Relaxed structures from a DFT study of Al on Si's site at the C core of the basal 30° Shockley partial in SiC (P63mc)

They can include metastable forms and reference structures, such as a clean host or a free molecule. Learned potentials proposed many of the starting structures, and made any amorphous part.

The defect in the dipole's cell (AlC448Si447, charge -1), relaxed in r2SCAN:
896
Lattice="19.1785 -20.1684 -0.681 18.2296 20.1684 0.7312 0 0 12.3107" pbc="T T T"
Si 11.868 0.243 0.035
Si 20.817 -2.199 0.131
C 15.411 -0.332 0.089
C 17.269 -17.957 0.192
Si 20.834 -17.332 0.197
C 20.885 -15.441 0.25
C 20.898 -5.354 0.242
Si 19.105 -4.728 0.229
C 19.054 -2.835 0.157
C 24.433 -2.8 0.184
Si 15.491 -2.22 0.195
Si 26.208 -2.137 0.196
C 15.551 -15.435 0.286
Si 19.112 -14.809 0.26
C 19.14 -12.914 0.291
C 24.5 -12.925 0.314
Si 15.584 -12.288 0.326
Si 20.925 -12.289 0.292
C 15.592 -10.406 0.326
C 20.932 -10.398 0.303
Si 17.369 -9.772 0.303
Si 22.713 -9.762 0.323
C 17.363 -7.882 0.285
C 22.706 -7.86 0.317
Si 15.583 -7.262 0.299
Si 20.918 -7.244 0.283
C 15.566 -5.381 0.273
Si 13.784 -4.76 0.317
Si 24.473 -4.696 0.277
C 13.75 -2.881 0.287
C 13.805 -12.905 0.365
C 10.257 -10.392 0.429
C 26.287 -10.402 0.383
Si 12.037 -9.774 0.377
Si 28.071 -9.768 0.45
C 12.033 -7.895 0.358
Si 10.253 -7.285 0.421
Si 26.285 -7.211 0.391
C 10.249 -5.418 0.428
C 26.281 -5.299 0.358
Si 10.25 -2.321 0.356
C 28.066 -7.854 0.476
Si 8.479 -4.785 0.501
Si 29.895 -4.699 0.543
C 8.482 -2.911 0.544
C 31.673 -5.35 0.596
C 29.94 -2.801 0.604
Si 8.661 0.241 0.61
C 3.218 -2.845 0.67
Si 4.998 -2.22 0.655
Si 31.754 -2.192 0.69
C 5.063 -0.326 0.759
C 31.88 -0.297 0.837
Si 3.321 0.314 0.783
Si 35.421 0.321 0.839
Si 30.142 0.344 0.91
C 3.421 2.204 0.875
Si 7.051 2.787 0.939
C 8.843 2.115 0.99
C 30.202 2.242 1.026
Si 33.739 2.845 0.962
C 7.088 4.687 0.996
Si 5.303 5.338 0.964
Si 7.112 7.86 1.039
Si 28.48 2.971 1.142
Si 10.697 5.293 1.117
Si 32.017 5.374 1.07
C 10.689 7.213 1.121
C 28.49 4.827 1.163
Si 26.709 5.42 1.241
C 26.708 7.297 1.232
Si 12.472 7.852 1.202
Si 28.487 7.905 1.174
C 12.464 9.755 1.214
Si 24.926 10.399 1.23
C 24.928 12.279 1.227
Si 12.472 12.923 1.247
C 24.999 2.252 1.315
Si 12.519 2.776 1.336
C 12.496 4.681 1.25
C 23.182 4.753 1.321
Si 16.074 5.346 1.321
Si 21.403 5.372 1.341
C 16.053 7.245 1.28
C 21.384 7.264 1.308
Si 17.827 7.874 1.302
Si 23.153 7.896 1.284
C 17.818 9.765 1.291
C 23.149 9.776 1.267
Si 14.248 10.389 1.26
Si 19.596 10.398 1.292
C 14.253 12.291 1.281
C 19.604 12.292 1.301
Si 17.828 12.915 1.309
Si 23.159 12.909 1.272
C 17.853 14.805 1.341
C 23.174 14.791 1.305
Si 16.082 15.438 1.339
Si 21.411 15.432 1.34
Si 25.074 0.353 1.436
C 14.339 2.186 1.414
C 19.708 2.216 1.425
Si 17.915 2.835 1.421
Si 23.223 2.865 1.37
C 17.866 4.726 1.355
C 16.132 17.334 1.401
Si 17.923 17.964 1.419
C 23.345 -0.297 1.525
Si 19.81 0.32 1.533
C 18.001 19.859 1.497
C 18.068 -0.322 1.573
Si 14.45 0.291 1.592
C 19.929 -17.959 1.722
Si 18.166 -17.329 1.74
C 16.4 -2.85 1.732
C 21.732 -2.823 1.693
Si 18.152 -2.21 1.685
Si 23.501 -2.181 1.688
C 12.662 -0.356 1.698
C 18.214 -15.44 1.794
Si 16.446 -14.806 1.825
Si 21.792 -14.815 1.798
C 21.818 -12.915 1.829
Si 18.251 -12.29 1.835
C 18.26 -10.403 1.84
Si 20.038 -9.768 1.838
C 14.695 -7.884 1.848
C 20.031 -7.872 1.824
Si 18.248 -7.253 1.816
C 18.228 -5.367 1.78
C 23.583 -5.334 1.819
Si 16.442 -4.74 1.793
Si 21.782 -4.718 1.774
C 27.208 -2.721 1.816
Si 12.831 -2.237 1.81
C 16.47 -12.914 1.855
Si 12.923 -12.275 1.915
Si 23.606 -12.294 1.85
C 12.928 -10.4 1.908
C 23.609 -10.395 1.868
Si 14.702 -9.772 1.868
Si 25.393 -9.76 1.913
C 25.388 -7.847 1.919
Si 12.913 -7.268 1.886
Si 23.597 -7.23 1.86
C 12.895 -5.388 1.871
Si 27.191 -4.654 1.903
Si 9.364 -9.775 1.977
C 9.362 -7.901 1.966
Si 7.59 -7.276 2.026
Si 28.965 -7.224 2.033
Si 11.115 -4.76 1.95
C 11.07 -2.842 1.965
C 7.597 -5.403 2.051
C 28.976 -5.317 2.051
Si 5.839 -4.749 2.11
Si 7.665 -2.259 2.124
Si 29.052 -2.159 2.144
Si 32.582 -4.722 2.16
C 5.873 -2.856 2.169
C 32.632 -2.825 2.228
Si 2.348 -2.208 2.219
C 7.815 -0.367 2.21
Si 34.432 -2.201 2.267
C 2.415 -0.313 2.299
Si 0.665 0.319 2.319
Si 6.022 0.287 2.285
Si 27.636 0.55 2.347
C 34.52 -0.306 2.367
Si 32.762 0.329 2.403
C 6.122 2.176 2.446
Si 4.344 2.82 2.431
C 29.274 -0.293 2.455
C 32.845 2.219 2.496
C 4.393 4.714 2.488
Si 9.781 2.723 2.616
Si 31.092 2.861 2.566
C 9.79 4.646 2.623
C 31.125 4.749 2.615
Si 8.002 5.308 2.558
C 8.007 7.223 2.584
C 27.62 2.368 2.705
Si 29.37 5.418 2.695
C 29.376 7.295 2.704
Si 9.793 7.848 2.65
C 9.786 9.757 2.678
Si 11.569 10.393 2.743
Si 25.851 2.918 2.824
C 25.827 4.79 2.798
Si 13.393 5.325 2.791
Si 24.053 5.397 2.844
C 13.375 7.231 2.756
C 18.721 7.255 2.848
C 24.043 7.281 2.821
Si 15.153 7.864 2.807
Si 20.493 7.884 2.845
Si 25.817 7.903 2.778
C 15.144 9.759 2.805
C 20.486 9.77 2.83
C 25.815 9.776 2.761
Si 16.925 10.393 2.828
Si 22.262 10.402 2.811
C 11.569 12.302 2.771
C 16.932 12.291 2.843
C 22.268 12.29 2.814
Si 15.153 12.915 2.83
Si 20.496 12.915 2.841
C 11.606 2.134 2.886
C 22.358 2.23 2.929
Si 15.236 2.819 2.941
Si 20.576 2.847 2.95
C 15.191 4.712 2.861
C 20.528 4.736 2.891
Si 18.744 5.359 2.886
C 15.178 14.808 2.862
C 20.517 14.801 2.873
Si 18.75 15.436 2.89
C 18.794 17.33 2.948
C 26.055 -0.247 2.989
Si 22.448 0.335 3.045
C 17.039 2.205 2.97
C 15.41 -0.337 3.125
C 20.705 -0.311 3.091
Si 17.152 0.308 3.083
C 19.055 -2.835 3.238
Si 20.816 -2.199 3.212
C 17.269 -17.957 3.27
Si 20.836 -17.333 3.272
C 20.886 -15.442 3.327
Si 19.113 -14.809 3.338
C 15.565 -5.38 3.347
C 20.898 -5.354 3.321
Si 19.105 -4.729 3.308
C 13.747 -2.872 3.334
C 24.449 -2.787 3.261
Si 15.494 -2.224 3.257
Si 26.236 -2.117 3.28
Si 11.796 0.25 3.287
C 15.552 -15.435 3.363
C 13.806 -12.905 3.443
C 19.14 -12.914 3.369
C 24.498 -12.922 3.391
Si 15.585 -12.288 3.402
Si 20.925 -12.29 3.369
C 15.593 -10.406 3.401
C 20.932 -10.398 3.38
Si 17.369 -9.772 3.38
Si 22.713 -9.763 3.401
C 12.033 -7.897 3.436
C 17.363 -7.881 3.361
C 22.706 -7.862 3.395
Si 15.583 -7.262 3.377
Si 20.918 -7.244 3.362
C 26.283 -5.299 3.434
Si 13.784 -4.759 3.386
Si 24.479 -4.689 3.355
C 10.256 -10.391 3.508
C 26.287 -10.402 3.461
Si 12.036 -9.775 3.454
Si 28.071 -9.768 3.527
Si 10.253 -7.287 3.49
Si 26.285 -7.211 3.468
C 10.248 -5.419 3.499
C 28.067 -7.854 3.553
Si 8.478 -4.79 3.59
Si 29.894 -4.7 3.626
Si 10.233 -2.317 3.606
C 31.673 -5.35 3.675
C 8.475 -2.918 3.653
C 3.219 -2.844 3.741
C 29.936 -2.803 3.694
Si 5.001 -2.22 3.725
Si 31.749 -2.187 3.775
C 5.079 -0.326 3.8
Si 3.329 0.312 3.839
Si 8.594 0.261 3.849
C 31.86 -0.293 3.933
Si 35.422 0.321 3.917
C 3.425 2.203 3.95
Si 30.102 0.352 4.006
Si 7.038 2.802 4.024
Si 33.739 2.846 4.039
Si 5.3 5.343 4.043
C 8.811 2.139 4.084
C 30.205 2.24 4.11
C 7.081 4.696 4.075
Si 32.018 5.374 4.147
Si 7.111 7.86 4.117
C 10.219 -0.507 4.161
Si 28.474 2.927 4.229
C 28.486 4.802 4.245
Si 10.7 5.296 4.193
C 10.69 7.214 4.198
C 12.503 4.69 4.321
Si 26.712 5.415 4.319
C 26.709 7.293 4.31
Si 12.473 7.853 4.278
Si 28.486 7.906 4.252
C 12.464 9.756 4.291
C 23.15 9.776 4.344
Si 14.248 10.389 4.337
Si 24.927 10.4 4.307
C 24.929 12.281 4.303
Si 12.472 12.923 4.325
Si 23.16 12.91 4.348
C 24.999 2.261 4.389
Si 12.536 2.793 4.417
Si 23.224 2.866 4.445
C 17.865 4.725 4.432
C 23.182 4.754 4.398
Si 16.074 5.346 4.4
Si 21.403 5.373 4.418
C 16.052 7.245 4.357
C 21.384 7.265 4.386
Si 17.827 7.874 4.38
Si 23.153 7.897 4.361
C 17.818 9.765 4.369
Si 19.596 10.398 4.37
C 14.253 12.292 4.359
C 19.604 12.292 4.379
Si 17.828 12.915 4.387
C 17.853 14.805 4.419
C 23.174 14.792 4.378
Si 16.082 15.438 4.417
Si 21.411 15.432 4.415
Si 25.113 0.37 4.497
C 14.359 2.191 4.486
C 19.706 2.215 4.504
Si 17.913 2.833 4.501
C 16.133 17.333 4.478
Si 17.923 17.964 4.497
C 18.05 -0.32 4.649
C 23.365 -0.289 4.586
Si 19.8 0.319 4.61
C 18.001 19.859 4.577
C 12.851 -0.368 4.729
Si 14.54 0.294 4.654
C 19.932 -17.96 4.799
Si 18.167 -17.33 4.818
C 16.389 -2.845 4.808
C 21.736 -2.82 4.769
Si 18.145 -2.209 4.762
Si 23.506 -2.173 4.761
C 18.215 -15.44 4.872
Si 16.446 -14.806 4.902
Si 21.789 -14.811 4.876
C 16.47 -12.913 4.933
C 21.816 -12.913 4.906
Si 18.251 -12.29 4.913
Si 23.606 -12.293 4.929
C 18.259 -10.403 4.918
C 23.609 -10.395 4.947
Si 14.707 -9.777 4.945
Si 20.038 -9.768 4.916
C 14.706 -7.896 4.925
C 20.03 -7.872 4.902
Si 18.246 -7.252 4.894
Si 23.598 -7.23 4.936
C 12.928 -5.423 4.946
C 18.224 -5.365 4.858
C 23.584 -5.334 4.893
Si 16.437 -4.738 4.871
Si 21.784 -4.716 4.851
C 27.198 -2.731 4.897
Si 12.88 -2.26 4.882
Si 12.924 -12.274 4.992
C 12.928 -10.398 4.986
Si 25.394 -9.759 4.99
C 9.365 -7.892 5.045
C 25.388 -7.846 4.996
Si 12.93 -7.286 4.963
Si 11.156 -4.835 5.024
Si 27.189 -4.657 4.981
C 11.17 -3.007 5.03
Si 9.366 -9.77 5.056
Si 7.589 -7.277 5.105
Si 28.965 -7.225 5.111
C 7.59 -5.406 5.131
C 28.974 -5.321 5.129
Si 5.831 -4.754 5.188
Si 32.583 -4.724 5.237
C 5.844 -2.869 5.248
Si 7.606 -2.249 5.207
Si 29.023 -2.148 5.223
C 32.637 -2.828 5.304
Si 2.356 -2.208 5.297
Si 34.434 -2.201 5.344
C 7.617 -0.356 5.306
C 2.437 -0.313 5.374
C 34.527 -0.306 5.442
Si 0.675 0.318 5.396
Si 5.932 0.304 5.375
C 29.162 -0.263 5.516
Si 32.774 0.33 5.472
C 6.1 2.191 5.526
Si 4.335 2.832 5.511
C 32.848 2.22 5.574
Si 31.096 2.863 5.641
C 4.386 4.722 5.566
Si 8.004 5.31 5.636
Si 9.805 2.737 5.686
C 9.796 4.656 5.699
C 31.126 4.751 5.692
C 8.007 7.225 5.662
Si 9.793 7.85 5.728
C 27.591 2.372 5.778
Si 29.371 5.421 5.764
C 13.375 7.236 5.832
C 29.377 7.296 5.779
C 9.786 9.758 5.755
C 25.816 9.778 5.838
Si 11.569 10.393 5.821
C 11.569 12.302 5.849
C 10.252 -0.51 5.901
C 11.641 2.155 5.942
Si 25.837 2.928 5.899
C 15.189 4.715 5.941
C 25.822 4.797 5.877
Si 13.392 5.331 5.872
Si 24.05 5.4 5.922
C 18.721 7.255 5.925
C 24.042 7.284 5.898
Si 15.153 7.865 5.884
Si 20.493 7.884 5.923
Si 25.817 7.904 5.855
C 15.144 9.76 5.882
C 20.486 9.77 5.907
Si 16.925 10.394 5.906
Si 22.262 10.403 5.888
C 16.932 12.291 5.92
C 22.269 12.292 5.891
Si 15.153 12.914 5.908
Si 20.497 12.916 5.918
C 15.179 14.807 5.94
C 25.949 -0.285 6.046
C 22.361 2.23 6.006
Si 15.231 2.821 6.026
Si 20.577 2.846 6.027
C 20.528 4.736 5.968
Si 18.744 5.359 5.964
C 20.518 14.803 5.95
Si 18.751 15.437 5.967
C 18.798 17.331 6.025
Si 22.457 0.335 6.113
Si 27.59 0.554 6.142
C 17.037 2.207 6.052
C 15.413 -0.33 6.228
C 20.71 -0.311 6.164
Si 11.893 0.257 6.196
Si 17.15 0.31 6.178
C 17.269 -17.957 6.348
C 19.054 -2.834 6.313
C 24.433 -2.8 6.34
Si 15.492 -2.218 6.345
Si 20.817 -2.199 6.287
Si 20.835 -17.333 6.352
C 15.551 -15.435 6.441
C 20.886 -15.442 6.405
Si 19.113 -14.809 6.416
C 19.14 -12.914 6.446
Si 20.925 -12.29 6.447
C 17.363 -7.881 6.44
Si 20.918 -7.243 6.439
C 15.565 -5.38 6.427
C 20.898 -5.353 6.397
Si 19.105 -4.728 6.384
Si 24.473 -4.696 6.433
C 13.75 -2.875 6.426
Si 26.208 -2.137 6.351
C 13.805 -12.905 6.521
C 24.499 -12.924 6.469
Si 15.584 -12.288 6.481
C 15.592 -10.405 6.481
C 20.932 -10.398 6.458
C 26.287 -10.4 6.538
Si 12.036 -9.774 6.533
Si 17.369 -9.772 6.458
Si 22.714 -9.762 6.478
C 12.033 -7.894 6.514
C 22.706 -7.86 6.472
Si 15.583 -7.261 6.455
Si 26.285 -7.211 6.547
C 26.281 -5.298 6.513
Si 13.784 -4.756 6.467
Si 10.256 -2.31 6.504
C 10.257 -10.392 6.585
Si 28.071 -9.767 6.605
C 28.066 -7.854 6.631
Si 10.254 -7.282 6.577
C 10.251 -5.412 6.584
Si 8.482 -4.782 6.657
Si 29.895 -4.699 6.698
C 8.489 -2.905 6.698
C 31.673 -5.35 6.752
C 3.22 -2.844 6.824
C 29.94 -2.801 6.759
Si 5.001 -2.22 6.811
Si 31.754 -2.192 6.845
Si 8.677 0.252 6.757
C 5.074 -0.326 6.911
Si 3.327 0.313 6.937
C 31.88 -0.297 6.993
Si 35.421 0.321 6.994
C 3.424 2.203 7.03
Si 30.142 0.344 7.066
C 8.846 2.122 7.144
Si 7.054 2.789 7.095
Si 33.739 2.845 7.117
Si 5.303 5.339 7.12
C 30.202 2.242 7.181
C 7.087 4.689 7.151
Si 32.017 5.374 7.225
Si 7.11 7.863 7.195
Si 28.48 2.971 7.297
C 28.49 4.827 7.319
Si 10.696 5.302 7.275
C 10.688 7.22 7.276
Si 28.487 7.905 7.329
C 12.499 4.703 7.397
Si 26.709 5.42 7.396
C 16.052 7.247 7.435
C 26.708 7.297 7.388
Si 12.472 7.854 7.357
Si 23.153 7.896 7.44
C 12.465 9.757 7.369
C 17.818 9.765 7.447
C 23.149 9.776 7.422
Si 14.249 10.39 7.415
Si 19.596 10.399 7.448
Si 24.926 10.399 7.385
C 14.253 12.292 7.437
C 24.928 12.279 7.381
Si 12.473 12.923 7.403
Si 23.159 12.909 7.428
C 24.999 2.252 7.47
Si 12.512 2.8 7.503
Si 23.222 2.864 7.526
C 17.865 4.726 7.51
C 23.182 4.753 7.477
Si 16.073 5.347 7.479
Si 21.403 5.372 7.496
C 21.384 7.264 7.464
Si 17.826 7.875 7.457
C 19.604 12.292 7.456
Si 17.828 12.915 7.464
C 17.853 14.805 7.496
C 23.174 14.792 7.46
Si 16.082 15.438 7.495
Si 21.412 15.432 7.495
Si 25.073 0.353 7.592
C 14.339 2.194 7.568
C 19.707 2.216 7.581
Si 17.914 2.835 7.579
C 16.132 17.334 7.556
Si 17.923 17.964 7.574
C 18.061 -0.321 7.727
C 23.344 -0.297 7.681
Si 14.449 0.292 7.735
Si 19.805 0.32 7.688
C 18.001 19.859 7.653
C 21.731 -2.822 7.849
Si 18.148 -2.209 7.84
Si 23.501 -2.181 7.843
C 12.716 -0.364 7.77
C 19.93 -17.959 7.877
Si 18.167 -17.329 7.895
C 18.214 -15.44 7.949
C 18.227 -5.366 7.935
Si 16.44 -4.738 7.948
Si 21.782 -4.717 7.93
C 16.396 -2.847 7.886
Si 16.446 -14.806 7.98
Si 21.793 -14.815 7.953
C 16.47 -12.914 8.011
C 21.817 -12.915 7.984
Si 18.251 -12.29 7.99
Si 23.606 -12.293 8.006
C 18.26 -10.403 7.996
C 23.609 -10.395 8.024
Si 14.702 -9.77 8.023
Si 20.038 -9.767 7.994
C 14.694 -7.882 8.003
C 20.031 -7.872 7.98
Si 12.912 -7.262 8.041
Si 18.247 -7.252 7.972
Si 23.597 -7.23 8.016
C 12.894 -5.38 8.024
C 23.582 -5.334 7.974
C 27.207 -2.721 7.971
Si 12.835 -2.211 7.955
Si 12.924 -12.275 8.07
C 12.928 -10.399 8.063
Si 9.365 -9.774 8.132
Si 25.393 -9.759 8.068
C 9.362 -7.9 8.121
C 25.388 -7.846 8.075
Si 11.116 -4.744 8.107
Si 27.191 -4.654 8.058
C 11.068 -2.819 8.121
Si 7.59 -7.276 8.18
Si 28.966 -7.224 8.188
C 7.597 -5.404 8.204
C 28.976 -5.317 8.206
Si 5.841 -4.748 8.265
Si 32.582 -4.722 8.315
C 5.876 -2.856 8.324
Si 7.671 -2.259 8.283
Si 29.052 -2.159 8.299
C 32.632 -2.825 8.383
Si 2.349 -2.208 8.374
Si 34.432 -2.201 8.423
C 7.832 -0.367 8.363
Si 6.034 0.287 8.441
C 2.418 -0.313 8.452
C 34.52 -0.306 8.522
Si 0.667 0.319 8.473
Si 27.636 0.55 8.503
C 29.274 -0.293 8.61
Si 32.762 0.329 8.558
C 6.125 2.177 8.601
Si 4.346 2.82 8.586
C 4.393 4.715 8.643
C 32.845 2.219 8.651
Si 31.092 2.861 8.722
Si 7.997 5.318 8.714
C 8.002 7.231 8.739
Si 9.791 2.743 8.775
C 9.776 4.667 8.777
C 31.125 4.749 8.77
Si 9.791 7.851 8.806
C 9.786 9.759 8.833
C 27.62 2.369 8.86
Si 13.391 5.33 8.948
Si 29.37 5.418 8.85
C 13.375 7.235 8.912
C 29.376 7.295 8.86
Si 25.817 7.904 8.933
C 25.815 9.776 8.916
Si 11.569 10.393 8.899
C 11.569 12.302 8.927
C 11.587 2.223 9.015
Si 25.851 2.918 8.98
C 15.189 4.713 9.018
C 20.527 4.736 9.047
C 25.827 4.791 8.953
Si 18.743 5.359 9.042
Si 24.053 5.397 8.999
C 18.721 7.255 9.003
C 24.043 7.281 8.976
Si 15.153 7.865 8.963
Si 20.492 7.884 9
C 15.144 9.76 8.96
C 20.486 9.77 8.985
Si 16.925 10.394 8.983
Si 22.262 10.403 8.966
C 16.932 12.292 8.998
C 22.268 12.29 8.969
Si 15.153 12.915 8.986
Si 20.496 12.915 8.996
C 15.178 14.808 9.018
C 20.517 14.802 9.028
Si 18.75 15.436 9.045
C 26.055 -0.247 9.145
C 17.037 2.205 9.126
C 22.357 2.23 9.084
Si 15.23 2.816 9.098
Si 20.575 2.847 9.106
C 18.795 17.33 9.103
C 20.701 -0.311 9.246
Si 17.143 0.308 9.242
Si 22.446 0.335 9.2
C 15.403 -0.335 9.282
C 17.269 -17.957 9.425
Si 20.836 -17.333 9.427
C 19.052 -2.834 9.393
C 24.449 -2.787 9.416
Si 15.486 -2.219 9.412
Si 20.814 -2.199 9.367
Si 26.236 -2.118 9.435
Al 11.768 0.253 9.43
C 15.552 -15.435 9.518
C 20.886 -15.442 9.482
Si 19.113 -14.809 9.493
C 19.14 -12.914 9.524
C 24.497 -12.921 9.547
Si 20.925 -12.289 9.524
C 20.931 -10.398 9.535
Si 17.369 -9.772 9.535
C 17.362 -7.88 9.516
Si 15.582 -7.259 9.532
Si 20.918 -7.244 9.517
C 15.564 -5.378 9.502
C 20.897 -5.354 9.476
Si 13.782 -4.751 9.54
Si 19.103 -4.728 9.463
Si 24.479 -4.689 9.51
C 13.743 -2.868 9.488
C 13.806 -12.905 9.598
Si 15.585 -12.288 9.557
C 15.592 -10.405 9.556
C 26.287 -10.4 9.617
Si 12.037 -9.773 9.609
Si 22.713 -9.763 9.556
C 12.033 -7.894 9.591
C 22.705 -7.862 9.55
Si 10.254 -7.284 9.644
Si 26.285 -7.211 9.623
C 26.283 -5.299 9.589
C 10.256 -10.391 9.662
Si 28.07 -9.767 9.682
C 28.067 -7.854 9.709
C 10.248 -5.417 9.652
Si 8.476 -4.792 9.745
C 31.673 -5.35 9.83
Si 29.894 -4.7 9.781
C 8.467 -2.929 9.808
C 29.936 -2.803 9.849
Si 10.221 -2.298 9.786
C 3.22 -2.844 9.896
Si 5.002 -2.22 9.88
Si 31.749 -2.187 9.93
C 5.08 -0.325 9.953
Si 3.329 0.312 9.993
Si 8.594 0.259 10.024
C 31.86 -0.293 10.089
Si 35.423 0.321 10.072
C 3.426 2.203 10.105
Si 30.102 0.352 10.161
C 8.807 2.145 10.239
Si 7.039 2.804 10.179
Si 33.739 2.846 10.194
C 7.078 4.7 10.23
Si 5.299 5.344 10.199
C 30.205 2.24 10.265
Si 10.698 5.298 10.346
Si 32.018 5.374 10.302
Si 7.11 7.863 10.273
C 10.161 -0.538 10.402
Si 28.474 2.927 10.384
C 28.486 4.802 10.4
C 10.689 7.217 10.354
Si 12.472 7.852 10.436
Si 28.487 7.907 10.407
C 12.465 9.756 10.447
C 24.999 2.261 10.544
Si 12.518 2.791 10.548
C 12.503 4.698 10.482
Si 26.712 5.415 10.474
C 16.051 7.245 10.514
C 21.384 7.265 10.541
C 26.709 7.294 10.465
Si 17.826 7.874 10.535
Si 23.153 7.897 10.517
C 17.818 9.765 10.525
C 23.15 9.776 10.499
Si 14.248 10.389 10.493
Si 19.596 10.398 10.526
Si 24.927 10.4 10.462
C 14.253 12.292 10.514
C 19.604 12.292 10.534
C 24.929 12.28 10.458
Si 12.472 12.923 10.48
Si 17.828 12.915 10.542
Si 23.16 12.91 10.503
C 23.175 14.792 10.533
C 14.348 2.185 10.64
Si 23.223 2.866 10.601
C 17.863 4.725 10.588
C 23.182 4.754 10.553
Si 16.072 5.345 10.556
Si 21.403 5.373 10.573
C 17.853 14.805 10.574
Si 16.082 15.438 10.572
Si 21.412 15.432 10.57
C 16.133 17.333 10.634
C 23.365 -0.289 10.741
Si 25.113 0.37 10.652
C 19.704 2.215 10.659
Si 17.911 2.832 10.656
Si 17.923 17.964 10.652
C 18.002 19.859 10.731
C 18.044 -0.321 10.808
Si 14.518 0.281 10.82
Si 19.796 0.319 10.767
C 21.736 -2.82 10.924
Si 18.141 -2.209 10.918
Si 23.506 -2.174 10.916
C 19.932 -17.96 10.954
Si 18.167 -17.33 10.973
C 18.214 -15.44 11.027
Si 21.788 -14.81 11.032
Si 18.245 -7.252 11.05
C 18.223 -5.365 11.013
C 23.583 -5.334 11.048
Si 16.435 -4.737 11.026
Si 21.784 -4.716 11.006
C 16.385 -2.845 10.966
C 12.871 -0.412 10.964
Si 16.446 -14.806 11.058
C 16.47 -12.913 11.088
C 21.815 -12.913 11.062
Si 12.924 -12.274 11.147
Si 18.251 -12.29 11.068
Si 23.605 -12.293 11.084
C 12.928 -10.398 11.141
C 18.259 -10.403 11.073
C 23.609 -10.395 11.102
Si 14.707 -9.777 11.101
Si 20.038 -9.768 11.071
Si 25.393 -9.759 11.146
C 14.706 -7.896 11.081
C 20.03 -7.872 11.057
Si 12.93 -7.284 11.118
Si 23.598 -7.23 11.092
C 12.929 -5.422 11.102
Si 27.189 -4.658 11.137
C 27.198 -2.731 11.052
Si 12.88 -2.258 11.051
Si 9.366 -9.77 11.21
C 9.365 -7.892 11.199
C 25.388 -7.846 11.152
Si 11.155 -4.835 11.18
C 11.169 -3.014 11.195
Si 7.589 -7.278 11.26
Si 28.965 -7.225 11.266
C 7.589 -5.409 11.286
C 28.974 -5.321 11.285
Si 5.83 -4.754 11.343
Si 32.584 -4.724 11.392
C 5.841 -2.869 11.405
Si 7.604 -2.246 11.361
Si 29.023 -2.148 11.378
C 32.637 -2.828 11.459
Si 2.355 -2.208 11.452
Si 34.434 -2.201 11.499
C 7.594 -0.353 11.474
C 2.436 -0.312 11.528
Si 5.92 0.307 11.535
C 34.527 -0.306 11.597
Si 0.675 0.318 11.55
Si 32.774 0.33 11.627
C 29.162 -0.263 11.671
C 6.096 2.193 11.682
C 32.848 2.22 11.729
Si 4.332 2.833 11.667
C 4.385 4.723 11.722
Si 9.799 2.732 11.836
Si 31.096 2.863 11.796
C 31.126 4.751 11.847
Si 8.003 5.309 11.79
C 8.007 7.224 11.817
C 27.591 2.372 11.934
C 9.795 4.653 11.854
Si 29.371 5.421 11.919
C 29.377 7.296 11.934
Si 9.793 7.849 11.884
C 9.786 9.757 11.911
C 25.822 4.797 12.032
Si 13.39 5.324 12.028
C 13.374 7.232 11.992
Si 15.152 7.864 12.041
Si 25.817 7.904 12.01
C 15.144 9.759 12.038
C 25.816 9.778 11.993
Si 11.569 10.392 11.977
Si 22.263 10.403 12.043
C 11.569 12.301 12.004
C 22.269 12.292 12.046
C 10.226 -0.526 12.095
C 11.633 2.146 12.094
Si 25.837 2.929 12.054
C 15.188 4.711 12.098
C 20.528 4.736 12.124
Si 18.744 5.359 12.119
Si 24.05 5.4 12.077
C 18.721 7.255 12.081
C 24.042 7.284 12.054
Si 20.493 7.884 12.078
C 20.486 9.77 12.063
Si 16.925 10.393 12.061
C 16.932 12.291 12.076
Si 15.153 12.914 12.063
Si 20.497 12.916 12.074
C 15.179 14.807 12.095
C 20.518 14.802 12.105
Si 18.751 15.437 12.122
C 25.949 -0.285 12.201
C 17.035 2.205 12.208
C 22.361 2.23 12.161
Si 15.226 2.815 12.174
Si 20.577 2.846 12.182
C 18.798 17.331 12.181
C 20.71 -0.311 12.318
Si 17.148 0.309 12.341
Si 22.458 0.335 12.267
Si 27.59 0.554 12.297
